Relaxed structures from a DFT study of Ti on Hf's site in HfZrO4 (P21)

They can include metastable forms and reference structures, such as a clean host or a free molecule. Learned potentials proposed many of the starting structures, and made any amorphous part.

A periodic cell (Hf15O64TiZr16), relaxed in r2SCAN:
96
Lattice="-0.0046 0 10.5321 10.0993 0 5.2652 -0.0023 10.1551 5.266" pbc="T T T"
O 2.137 0.672 1.899
Zr 1.184 2.527 2.445
Zr 3.861 -0.001 2.789
O 2.885 3.242 3.333
O 0.16 1.277 3.837
O 5.219 1.27 3.849
O 0.181 6.376 3.869
O 0.191 3.82 4.063
O 2.831 0.75 4.548
O 7.88 0.751 4.558
O 2.842 5.826 4.564
Hf 3.868 2.539 5.091
Hf 1.168 0.005 5.431
Hf 6.222 0.004 5.43
Hf 1.167 5.081 5.434
O 2.189 8.425 5.949
O 2.203 3.294 5.965
O 7.247 3.274 5.966
O 9.964 1.23 6.4
O 4.848 1.266 6.452
O 4.857 6.347 6.463
O 4.866 3.806 6.675
O 2.153 0.711 7.19
O 7.213 0.723 7.181
O 2.165 5.814 7.175
O 7.21 5.79 7.186
Zr 1.169 2.549 7.739
Zr 6.226 2.541 7.733
Zr 1.173 7.64 7.729
Zr 6.248 7.622 7.741
Zr 8.921 0.001 8.04
Zr 3.86 5.084 8.06
Zr 8.916 5.094 8.072
O 2.882 3.236 8.618
O 7.926 3.264 8.61
O 2.889 8.321 8.607
O 7.964 8.33 8.619
O 0.145 1.306 9.092
O 5.157 1.264 9.123
O 5.227 6.346 9.122
O 0.179 6.364 9.129
O 0.19 3.828 9.334
O 5.235 3.809 9.341
O 0.187 8.899 9.341
O 5.243 8.886 9.338
O 7.869 0.76 9.813
O 2.842 5.817 9.829
O 7.9 5.834 9.833
O 2.721 0.698 9.87
Hf 8.916 2.545 10.351
Hf 3.867 2.553 10.374
Hf 3.872 7.613 10.361
Hf 8.953 7.656 10.377
Hf 6.221 0.001 10.702
Hf 1.167 5.085 10.705
Hf 6.231 5.083 10.696
O 2.202 3.3 11.236
O 7.245 3.283 11.231
O 2.204 8.369 11.233
O 7.254 8.369 11.24
O 4.831 1.262 11.719
O 9.902 1.276 11.706
O 4.852 6.35 11.726
O 9.903 6.355 11.732
O 4.86 3.805 11.933
O 9.912 3.816 11.935
O 4.866 8.891 11.943
O 9.916 8.883 11.945
O 7.203 0.713 12.45
O 2.15 5.797 12.455
O 7.201 5.786 12.455
Zr 6.235 2.546 13.002
Zr 1.183 7.635 13.014
Zr 6.232 7.62 13.005
Zr 8.926 0.023 13.343
Zr 3.857 5.086 13.328
Zr 8.913 5.093 13.333
Zr 3.842 10.139 13.316
O 7.932 3.259 13.879
O 2.907 8.301 13.866
O 7.936 8.329 13.88
O 5.223 6.349 14.395
O 5.231 3.812 14.6
O 5.235 8.887 14.61
O 0.235 8.954 14.653
O 7.892 5.83 15.099
Hf 8.937 2.527 15.623
Hf 3.866 7.619 15.637
Hf 8.923 7.621 15.634
Hf 6.221 5.073 15.967
Ti 1.228 10.147 15.998
O 7.252 8.367 16.506
O 9.897 6.35 17.002
O 9.904 3.793 17.202
O 4.868 8.88 17.212
O 9.923 8.892 17.216

A periodic cell (Hf15O64TiZr16, charge +2), relaxed in r2SCAN:
96
Lattice="-0.0046 0 10.5321 10.0993 0 5.2652 -0.0023 10.1551 5.266" pbc="T T T"
O 2.298 0.76 1.666
Zr 1.149 2.622 2.476
O 2.868 3.275 3.356
O 0.191 1.28 3.833
O 0.174 6.357 3.842
O 5.284 1.268 3.871
O 0.195 3.825 4.05
O 2.812 0.769 4.433
O 2.819 5.864 4.535
O 7.945 0.722 4.568
Hf 3.877 2.55 5.08
Hf 1.184 0.005 5.434
Hf 1.172 5.091 5.432
O 2.114 8.395 5.939
O 2.222 3.301 5.987
O 7.25 3.252 5.971
O 4.861 1.243 6.405
O 4.844 6.337 6.44
O 9.934 1.229 6.464
O 4.87 3.783 6.673
O 2.201 0.734 7.224
O 7.173 0.687 7.203
O 2.17 5.805 7.173
O 7.206 5.785 7.159
Zr 6.224 2.526 7.735
Zr 1.183 2.553 7.739
Zr 1.198 7.625 7.726
Zr 6.245 7.597 7.695
Zr 3.863 5.062 8.045
Zr 8.904 5.093 8.042
Zr 8.897 0.022 8.087
Zr 3.998 10.133 8.103
O 7.937 3.244 8.595
O 7.946 8.306 8.584
O 2.896 8.356 8.594
O 2.871 3.21 8.69
O 0.23 1.218 9.146
O 4.975 1.245 9.143
O 5.226 6.338 9.099
O 0.179 6.356 9.119
O 0.203 3.805 9.335
O 5.266 3.806 9.333
O 0.198 8.906 9.341
O 5.266 8.882 9.306
O 7.84 0.79 9.804
O 2.843 5.831 9.803
O 7.895 5.804 9.808
Hf 3.878 7.589 10.332
Hf 8.922 2.557 10.357
Hf 8.885 7.567 10.352
Hf 3.91 2.654 10.454
O 2.519 0.864 10.717
Hf 1.171 5.101 10.687
Hf 6.229 5.088 10.691
Hf 6.274 10.15 10.679
O 7.256 3.287 11.233
O 7.255 8.34 11.223
O 2.233 3.399 11.316
O 2.263 8.421 11.251
O 4.875 1.292 11.749
O 9.914 1.27 11.715
O 4.86 6.347 11.714
O 9.905 6.356 11.728
O 4.885 3.829 11.936
O 9.92 3.814 11.922
O 4.913 8.851 11.89
O 9.889 8.902 11.93
O 7.205 0.699 12.446
O 7.22 5.773 12.442
O 2.173 5.862 12.427
Zr 6.264 2.556 12.999
Zr 1.19 7.622 12.997
Zr 6.263 7.587 13.009
Zr 3.93 10.066 13.163
Zr 8.909 0.005 13.305
Zr 3.848 5.1 13.321
Zr 8.931 5.081 13.328
O 7.967 3.225 13.884
O 7.959 8.331 13.867
O 2.842 8.436 13.92
O 5.202 6.35 14.382
O 5.233 3.807 14.587
O 0.146 8.887 14.634
O 5.241 8.879 14.565
O 7.88 5.828 15.077
Hf 8.943 2.527 15.627
Hf 3.838 7.631 15.626
Hf 8.925 7.613 15.622
Hf 6.215 5.065 15.951
Ti 0.869 9.99 15.969
Hf 6.199 10.151 15.952
O 7.252 8.381 16.479
O 9.901 6.351 16.986
O 9.905 3.807 17.19
O 4.851 8.88 17.17
O 9.949 8.888 17.21

A periodic cell (Hf15O64TiZr16, charge -2, atomic moments summing to 1.7 μB), relaxed in r2SCAN:
96
Lattice="-0.0046 0 10.5321 10.0993 0 5.2652 -0.0023 10.1551 5.266" pbc="T T T"
O 2.202 0.776 1.943
Zr 1.196 2.513 2.419
Zr 3.856 0.018 2.773
O 2.887 3.267 3.356
O 0.203 1.278 3.884
O 5.225 1.276 3.859
O 0.183 6.341 3.864
O 0.183 3.816 4.07
O 2.858 0.743 4.578
O 7.868 0.752 4.563
O 2.854 5.807 4.575
Hf 3.87 2.539 5.095
Hf 1.17 0.015 5.424
Hf 1.174 5.067 5.438
O 2.197 3.272 5.966
O 7.258 3.278 5.966
O 2.213 8.318 5.991
O 4.844 1.281 6.471
O 9.812 1.29 6.544
O 4.853 6.349 6.462
O 4.871 3.814 6.674
O 2.137 0.7 7.18
O 7.175 0.684 7.198
O 2.152 5.77 7.195
O 7.202 5.781 7.194
Zr 6.234 2.535 7.727
Zr 6.231 7.631 7.734
Zr 1.183 7.653 7.683
Zr 1.171 2.535 7.76
Zr 8.95 0.017 8.029
Zr 3.831 0.02 8.114
Zr 3.86 5.087 8.069
Zr 8.92 5.083 8.069
O 7.941 3.242 8.605
O 2.891 3.259 8.599
O 2.884 8.341 8.619
O 7.927 8.329 8.612
O 0.119 1.324 9.096
O 5.266 1.269 9.133
O 0.178 6.368 9.129
O 5.23 6.35 9.125
O 0.204 3.836 9.342
O 5.237 3.807 9.341
O 0.194 8.906 9.303
O 5.241 8.89 9.328
O 7.912 0.737 9.824
O 2.877 0.767 9.803
O 2.846 5.838 9.828
O 7.895 5.811 9.828
Hf 3.847 2.501 10.357
Hf 8.935 2.535 10.357
Hf 3.867 7.636 10.361
Hf 8.957 7.651 10.354
Hf 6.236 0.003 10.697
Hf 1.171 5.111 10.71
Hf 6.222 5.073 10.704
Hf 6.208 10.151 10.71
O 7.261 3.278 11.23
O 2.239 3.358 11.238
O 7.224 8.339 11.214
O 2.184 8.361 11.227
O 4.881 1.278 11.724
O 9.902 1.278 11.724
O 4.848 6.349 11.72
O 9.9 6.326 11.72
O 9.919 3.803 11.947
O 9.834 8.833 11.908
O 4.848 8.89 11.93
O 4.893 3.811 11.961
O 7.218 0.703 12.45
O 2.15 5.813 12.463
O 7.204 5.783 12.457
Zr 6.246 2.539 13.008
Zr 6.22 7.634 12.988
Zr 1.157 7.664 13.013
Zr 3.851 5.08 13.324
Zr 8.921 5.094 13.333
Zr 8.944 0.011 13.358
O 7.939 3.267 13.881
O 2.906 8.302 13.866
O 7.926 8.313 13.874
O 5.231 6.341 14.386
O 0.194 8.876 14.535
O 5.242 3.809 14.611
O 5.245 8.886 14.602
O 7.899 5.819 15.103
Hf 8.954 2.519 15.639
Hf 3.854 7.624 15.63
Hf 8.927 7.634 15.609
Hf 6.222 5.076 15.967
Ti 1.162 10.133 16.026
O 7.243 8.343 16.494
O 9.887 6.37 17.005
O 9.927 3.829 17.187
O 4.868 8.889 17.199
O 9.893 8.903 17.162

A periodic cell (Hf15O64TiZr16, charge -1, atomic moments summing to 0.9 μB), relaxed in r2SCAN:
96
Lattice="-0.0046 0 10.5321 10.0993 0 5.2652 -0.0023 10.1551 5.266" pbc="T T T"
O 2.141 0.706 1.929
Zr 1.177 2.524 2.435
Zr 3.85 0.003 2.78
O 2.883 3.242 3.336
O 5.216 1.268 3.85
O 0.178 1.28 3.864
O 0.185 6.362 3.868
O 0.184 3.822 4.066
O 2.844 0.739 4.561
O 7.872 0.751 4.56
O 2.851 5.804 4.571
Hf 3.864 2.536 5.09
Hf 1.165 0.011 5.427
Hf 6.213 0.002 5.438
Hf 1.169 5.077 5.437
O 2.194 3.28 5.959
O 7.249 3.274 5.966
O 2.227 8.341 5.989
O 4.842 1.275 6.46
O 9.864 1.277 6.491
O 4.858 6.347 6.462
O 4.866 3.811 6.675
O 2.142 0.707 7.18
O 7.185 0.702 7.195
O 2.153 5.781 7.192
O 7.204 5.783 7.189
Zr 1.167 2.545 7.747
Zr 6.226 2.541 7.73
Zr 1.188 7.644 7.709
Zr 6.241 7.625 7.74
Zr 8.93 0.019 8.033
Zr 3.833 0.004 8.087
Zr 3.863 5.084 8.066
Zr 8.916 5.095 8.072
O 2.887 3.248 8.602
O 7.932 3.256 8.606
O 2.893 8.323 8.62
O 7.948 8.329 8.612
O 0.124 1.326 9.088
O 5.215 1.266 9.125
O 5.23 6.346 9.125
O 0.18 6.366 9.132
O 0.193 3.837 9.339
O 5.232 3.806 9.341
O 0.193 8.904 9.319
O 5.243 8.887 9.336
O 2.81 0.73 9.814
O 7.89 0.75 9.818
O 2.845 5.825 9.832
O 7.898 5.828 9.831
Hf 3.849 2.517 10.356
Hf 8.923 2.543 10.356
Hf 3.87 7.623 10.368
Hf 8.961 7.662 10.361
Hf 6.226 0.001 10.701
Hf 1.166 5.1 10.708
Hf 6.228 5.076 10.701
O 2.211 3.315 11.234
O 7.25 3.28 11.23
O 2.193 8.364 11.233
O 7.256 8.365 11.232
O 4.844 1.266 11.721
O 9.9 1.28 11.712
O 4.852 6.346 11.722
O 9.901 6.355 11.728
O 4.872 3.804 11.945
O 9.913 3.815 11.941
O 4.861 8.886 11.939
O 9.922 8.889 11.926
O 7.206 0.714 12.448
O 2.149 5.803 12.461
O 7.202 5.786 12.454
Zr 6.235 2.543 13.006
Zr 6.229 7.626 12.998
Zr 1.167 7.656 13.014
Zr 8.933 0.023 13.345
Zr 3.853 5.079 13.322
Zr 8.914 5.097 13.334
O 7.926 3.271 13.88
O 2.906 8.299 13.867
O 7.938 8.324 13.87
O 5.228 6.339 14.385
O 5.23 3.807 14.607
O 0.209 8.921 14.578
O 5.244 8.885 14.606
O 7.893 5.829 15.101
Hf 8.941 2.525 15.628
Hf 3.866 7.616 15.632
Hf 8.926 7.632 15.618
Hf 6.221 5.071 15.964
Ti 1.203 10.13 16.014
O 7.25 8.358 16.499
O 9.892 6.365 17.005
O 9.915 3.82 17.196
O 4.876 8.884 17.212
O 9.905 8.901 17.185

A periodic cell (Hf31O128TiZr32), relaxed in r2SCAN:
192
Lattice="10.1016 -10.1551 -0.0009 -10.1016 -10.1551 0.0009 -10.097 0 -10.5312" pbc="T T T"
Hf -13.971 -15.233 -10.361
Hf -8.925 -15.226 -10.36
Hf -13.984 -10.152 -10.359
Hf -8.926 -10.149 -10.362
Hf -3.871 -10.148 -10.362
Hf -13.966 -5.07 -10.364
Hf -8.926 -5.067 -10.36
Ti -18.966 -10.17 -10.326
O -7.888 -17.013 -9.826
O -7.897 -11.951 -9.833
O -12.947 -11.946 -9.831
O -2.838 -11.943 -9.826
O -12.949 -6.874 -9.831
O -7.897 -6.867 -9.831
O -2.841 -6.876 -9.836
O -7.904 -1.736 -9.847
O -10.228 -19.077 -9.392
O -10.297 -13.962 -9.331
O -5.241 -13.959 -9.336
O -15.366 -8.885 -9.338
O -10.3 -8.876 -9.338
O -5.241 -8.878 -9.335
O -10.29 -3.796 -9.33
O -5.241 -3.8 -9.336
O -10.281 -16.518 -9.126
O -5.233 -16.502 -9.133
O -15.331 -11.422 -9.124
O -10.28 -11.419 -9.127
O -5.228 -11.42 -9.128
O -0.173 -11.426 -9.119
O -10.281 -6.337 -9.129
O -5.229 -6.34 -9.129
O -7.959 -19.641 -8.629
O -12.99 -14.526 -8.606
O -7.943 -14.518 -8.607
O -2.892 -14.525 -8.607
O -13.001 -9.445 -8.61
O -7.943 -9.444 -8.611
O -2.873 -9.433 -8.616
O -7.931 -4.343 -8.621
Zr -8.911 -17.784 -8.082
Zr -13.964 -12.686 -8.063
Zr -8.917 -12.682 -8.063
Zr -3.863 -12.683 -8.065
Zr -13.968 -7.605 -8.062
Zr -8.917 -7.603 -8.066
Zr -3.861 -7.601 -8.07
Zr -8.92 -2.512 -8.066
Zr -1.168 -10.152 -7.751
Zr -11.279 -15.227 -7.731
Zr -6.236 -15.226 -7.736
Zr -16.338 -10.152 -7.734
Zr -11.288 -10.143 -7.735
Zr -6.232 -10.143 -7.735
Zr -11.281 -5.061 -7.732
Zr -6.231 -5.062 -7.735
O -7.205 -17.075 -7.199
O -12.256 -11.984 -7.187
O -7.207 -11.985 -7.19
O -2.153 -11.985 -7.189
O -12.26 -6.904 -7.193
O -7.207 -6.903 -7.193
O -2.157 -6.904 -7.185
O -7.201 -1.833 -7.191
O -9.918 -13.958 -6.667
O -4.871 -13.96 -6.672
O -14.973 -8.883 -6.673
O -9.921 -8.88 -6.679
O -4.866 -8.88 -6.676
O 0.177 -8.882 -6.685
O -9.916 -3.796 -6.671
O -4.865 -3.804 -6.669
O -9.902 -16.499 -6.465
O -4.856 -16.496 -6.466
O -14.955 -11.419 -6.461
O -9.906 -11.416 -6.462
O -4.853 -11.418 -6.464
O 0.201 -11.417 -6.46
O -9.904 -6.337 -6.468
O -4.855 -6.338 -6.464
O -7.252 -14.493 -5.967
O -2.2 -14.488 -5.965
O -12.305 -9.409 -5.972
O -7.252 -9.409 -5.97
O -2.199 -9.415 -5.966
O 2.84 -9.41 -5.978
O -7.249 -4.335 -5.965
O -2.199 -4.337 -5.964
Hf -6.224 -17.768 -5.439
Hf -11.271 -12.69 -5.432
Hf -6.224 -12.692 -5.439
Hf -1.173 -12.688 -5.434
Hf -11.273 -7.609 -5.439
Hf -6.224 -7.611 -5.438
Hf -1.176 -7.613 -5.439
Hf -6.218 -2.538 -5.432
Hf -8.932 -15.23 -5.094
Hf -3.878 -15.229 -5.096
Hf -13.975 -10.151 -5.091
Hf 1.174 -10.152 -5.094
Hf -8.927 -10.149 -5.1
Hf -3.874 -10.148 -5.1
Hf -8.926 -5.072 -5.096
Hf -3.875 -5.077 -5.093
O -2.848 -17.027 -4.57
O -7.893 -11.945 -4.564
O -2.85 -11.95 -4.564
O 2.207 -11.948 -4.565
O -7.896 -6.869 -4.57
O -2.854 -6.881 -4.562
O 2.203 -6.873 -4.568
O -2.843 -1.797 -4.562
O -5.245 -13.954 -4.067
O -0.192 -13.952 -4.067
O -10.29 -8.875 -4.085
O -5.249 -8.882 -4.072
O -0.195 -8.878 -4.072
O 4.855 -8.881 -4.072
O -5.241 -3.802 -4.063
O -0.194 -3.795 -4.062
O -5.232 -16.495 -3.861
O -0.183 -16.492 -3.865
O -10.272 -11.415 -3.852
O -5.235 -11.414 -3.859
O -0.181 -11.416 -3.86
O 4.878 -11.422 -3.857
O -5.231 -6.345 -3.856
O -0.185 -6.337 -3.861
O -2.886 -19.597 -3.346
O -7.947 -14.521 -3.342
O -2.895 -14.52 -3.343
O 2.16 -14.524 -3.341
O -7.943 -9.447 -3.342
O -2.902 -9.447 -3.337
O 2.158 -9.444 -3.345
O -2.89 -4.367 -3.342
Zr -3.861 -17.761 -2.798
Zr -8.913 -12.672 -2.789
Zr -3.867 -12.683 -2.796
Zr 1.184 -12.681 -2.798
Zr -8.925 -7.604 -2.795
Zr -3.877 -7.614 -2.792
Zr 1.182 -7.6 -2.802
Zr -3.85 -2.526 -2.791
Zr -6.236 -15.217 -2.468
Zr -1.183 -15.217 -2.465
Zr -6.253 -10.166 -2.481
Zr -11.264 -10.13 -2.455
Zr -1.187 -10.14 -2.468
Zr 3.868 -10.144 -2.47
Zr -6.233 -5.07 -2.466
Zr -1.183 -5.054 -2.46
O -2.155 -17.054 -1.925
O -7.186 -12.009 -1.939
O -2.16 -11.979 -1.921
O 2.895 -11.985 -1.922
O -7.206 -6.924 -1.914
O -2.167 -6.899 -1.923
O 2.889 -6.902 -1.923
O -2.126 -1.827 -1.917
O -4.871 -13.956 -1.402
O 0.182 -13.949 -1.402
O -4.938 -8.891 -1.401
O 0.173 -8.874 -1.407
O 5.227 -8.88 -1.408
O -9.948 -8.848 -1.441
O -4.867 -3.806 -1.405
O 0.185 -3.777 -1.399
O -4.858 -16.494 -1.199
O 0.199 -16.482 -1.2
O -4.862 -11.419 -1.191
O 0.192 -11.411 -1.2
O 5.254 -11.42 -1.199
O -4.861 -6.347 -1.19
O 0.192 -6.328 -1.2
O -9.855 -11.357 -1.145
O -2.204 -14.482 -0.701
O 2.848 -14.491 -0.702
O -7.372 -9.454 -0.66
O -2.224 -9.399 -0.708
O 2.845 -9.41 -0.703
O 7.889 -9.406 -0.707
O -2.197 -4.323 -0.696
O 2.844 -4.325 -0.699
Hf -1.153 -17.786 -0.179
Hf -6.23 -12.687 -0.167
Hf -1.175 -12.687 -0.169
Hf 3.879 -12.691 -0.17
Hf -6.232 -7.602 -0.157
Hf -1.179 -7.606 -0.174
Hf 3.875 -7.61 -0.172
Hf -1.144 -2.498 -0.158

A periodic cell (Hf31O128TiZr32, charge +2), relaxed in r2SCAN:
192
Lattice="10.1016 -10.1551 -0.0009 -10.1016 -10.1551 0.0009 -10.097 0 -10.5312" pbc="T T T"
Hf -13.987 -15.226 -10.366
Hf -8.932 -15.199 -10.352
Hf -13.988 -10.158 -10.355
Hf -8.931 -10.145 -10.358
Hf -3.893 -10.144 -10.361
Hf -8.933 -5.067 -10.363
Ti -19.328 -10.324 -10.346
O -17.659 -9.296 -10.346
Hf -13.973 -5.052 -10.345
O -2.872 -11.955 -9.83
O -12.956 -11.939 -9.835
O -7.903 -11.937 -9.828
O -12.943 -6.858 -9.811
O -2.844 -6.871 -9.833
O -7.892 -6.849 -9.824
O -7.985 -1.752 -9.847
O -7.87 -16.91 -9.746
O -10.313 -13.952 -9.32
O -5.25 -13.947 -9.328
O -15.313 -8.852 -9.295
O -10.307 -8.872 -9.335
O -5.251 -8.87 -9.335
O -0.152 -8.919 -9.329
O -10.294 -3.79 -9.327
O -5.251 -3.794 -9.339
O -10.3 -16.499 -9.119
O -5.213 -16.473 -9.111
O -15.346 -11.422 -9.141
O -10.285 -11.41 -9.117
O -5.238 -11.407 -9.122
O -0.214 -11.404 -9.131
O -10.279 -6.329 -9.124
O -5.23 -6.333 -9.125
O -7.787 -19.544 -8.884
O -13.004 -14.522 -8.611
O -7.955 -14.476 -8.598
O -2.878 -14.504 -8.613
O -12.994 -9.46 -8.594
O -7.946 -9.435 -8.604
O -2.888 -9.432 -8.614
O -7.928 -4.338 -8.62
Zr -8.952 -17.68 -8.056
Zr -13.95 -12.701 -8.071
Zr -8.924 -12.664 -8.053
Zr -3.873 -12.675 -8.057
Zr -8.92 -7.598 -8.059
Zr -3.87 -7.595 -8.068
Zr -8.899 -2.531 -8.059
Zr -13.928 -7.596 -8.046
Zr -11.3 -15.201 -7.72
Zr -6.256 -15.204 -7.733
Zr -16.197 -10.17 -7.677
Zr -11.277 -10.138 -7.716
Zr -6.239 -10.136 -7.729
Zr -1.202 -10.123 -7.712
Zr -11.274 -5.059 -7.723
Zr -6.23 -5.064 -7.73
O -7.222 -17.045 -7.181
O -12.246 -11.998 -7.188
O -7.214 -11.972 -7.173
O -2.158 -11.961 -7.186
O -12.237 -6.904 -7.17
O -7.213 -6.901 -7.171
O -2.159 -6.9 -7.176
O -7.193 -1.802 -7.201
O -4.875 -13.963 -6.677
O -9.927 -13.948 -6.662
O -9.908 -8.874 -6.653
O -4.864 -8.882 -6.68
O 0.21 -8.871 -6.704
O -9.915 -3.8 -6.667
O -4.871 -3.798 -6.669
O -14.926 -8.878 -6.631
O -9.902 -16.481 -6.475
O -4.863 -16.498 -6.466
O -14.934 -11.412 -6.47
O -4.851 -11.422 -6.467
O 0.202 -11.41 -6.48
O -4.857 -6.338 -6.452
O -9.899 -11.406 -6.424
O -9.896 -6.335 -6.45
O 2.811 -9.392 -6.11
O -7.259 -14.477 -5.97
O -2.204 -14.479 -5.967
O -2.181 -9.396 -5.956
O -7.26 -4.322 -5.966
O -2.209 -4.336 -5.959
O -12.282 -9.414 -5.945
O -7.25 -9.411 -5.927
Hf -6.218 -12.704 -5.452
Hf -6.224 -17.756 -5.438
Hf -11.275 -12.689 -5.423
Hf -1.16 -12.692 -5.44
Hf -11.256 -7.611 -5.416
Hf -6.225 -7.611 -5.43
Hf -1.177 -7.592 -5.428
Hf -6.226 -2.547 -5.43
Hf -8.927 -15.22 -5.096
Hf -3.873 -15.237 -5.101
Hf -8.921 -10.151 -5.063
Hf -3.848 -10.159 -5.124
Hf -13.955 -10.144 -5.067
Hf 1.173 -10.15 -5.109
Hf -8.925 -5.077 -5.08
Hf -3.88 -5.084 -5.081
O -2.847 -17.033 -4.561
O -2.826 -11.953 -4.562
O 2.206 -11.941 -4.575
O 2.204 -6.861 -4.568
O -2.838 -1.782 -4.552
O -7.848 -11.912 -4.515
O -7.884 -6.873 -4.515
O -2.855 -6.887 -4.537
O -5.237 -13.964 -4.072
O -0.192 -13.956 -4.061
O -5.225 -8.904 -4.098
O -0.201 -8.879 -4.083
O 4.843 -8.883 -4.071
O -5.256 -3.817 -4.061
O -0.189 -3.802 -4.068
O -10.276 -8.882 -4.033
O -5.236 -16.499 -3.866
O -5.189 -11.453 -3.889
O -0.171 -11.41 -3.869
O 4.87 -11.425 -3.869
O -0.178 -6.34 -3.87
O -0.177 -16.499 -3.847
O -10.255 -11.427 -3.816
O -5.232 -6.367 -3.828
O -7.933 -14.494 -3.356
O 2.175 -9.427 -3.393
O -2.895 -19.591 -3.329
O -2.891 -14.545 -3.336
O 2.161 -14.524 -3.329
O -2.931 -9.468 -3.32
O -2.894 -4.362 -3.344
O -7.916 -9.438 -3.221
Zr -3.872 -17.75 -2.796
Zr -8.908 -12.703 -2.788
Zr -3.827 -12.72 -2.788
Zr 1.181 -12.678 -2.795
Zr -8.919 -7.603 -2.757
Zr -3.883 -7.637 -2.772
Zr 1.185 -7.609 -2.801
Zr -3.88 -2.534 -2.796
Zr -6.168 -10.239 -2.607
Zr -6.23 -15.221 -2.473
Zr -1.177 -15.231 -2.455
Zr -11.302 -10.146 -2.459
Zr -1.187 -10.145 -2.477
Zr 3.866 -10.142 -2.47
Zr -6.244 -5.081 -2.453
Zr -1.19 -5.076 -2.484
O -2.147 -17.083 -1.914
O -2.148 -11.98 -1.919
O 2.885 -11.975 -1.923
O -7.252 -11.887 -1.867
O -2.173 -6.905 -1.927
O 2.881 -6.887 -1.922
O -2.167 -1.837 -1.921
O -7.227 -6.945 -1.819
O 0.178 -13.956 -1.396
O -4.898 -13.949 -1.402
O -9.89 -8.941 -1.359
O -5.131 -8.9 -1.371
O 0.155 -8.881 -1.413
O 5.229 -8.878 -1.405
O -4.88 -3.809 -1.402
O 0.159 -3.8 -1.413
O -4.861 -16.489 -1.203
O 0.193 -16.509 -1.174
O -4.861 -11.421 -1.216
O 0.185 -11.41 -1.195
O 5.238 -11.416 -1.199
O -4.834 -6.345 -1.172
O 0.187 -6.337 -1.202
O 0.142 -1.276 -1.145
O -2.22 -14.474 -0.707
O 2.847 -14.485 -0.694
O -2.279 -9.365 -0.728
O 2.828 -9.392 -0.72
O 7.904 -9.424 -0.689
O -2.211 -4.347 -0.707
O 2.816 -4.286 -0.723
Hf -1.179 -17.786 -0.163
Hf -6.261 -12.676 -0.16
Hf -1.174 -12.686 -0.164
Hf 3.867 -12.682 -0.166
Hf -1.182 -7.601 -0.172
Hf 3.867 -7.607 -0.171
Hf -1.241 -2.588 -0.164
Hf -6.189 -7.495 -0.06
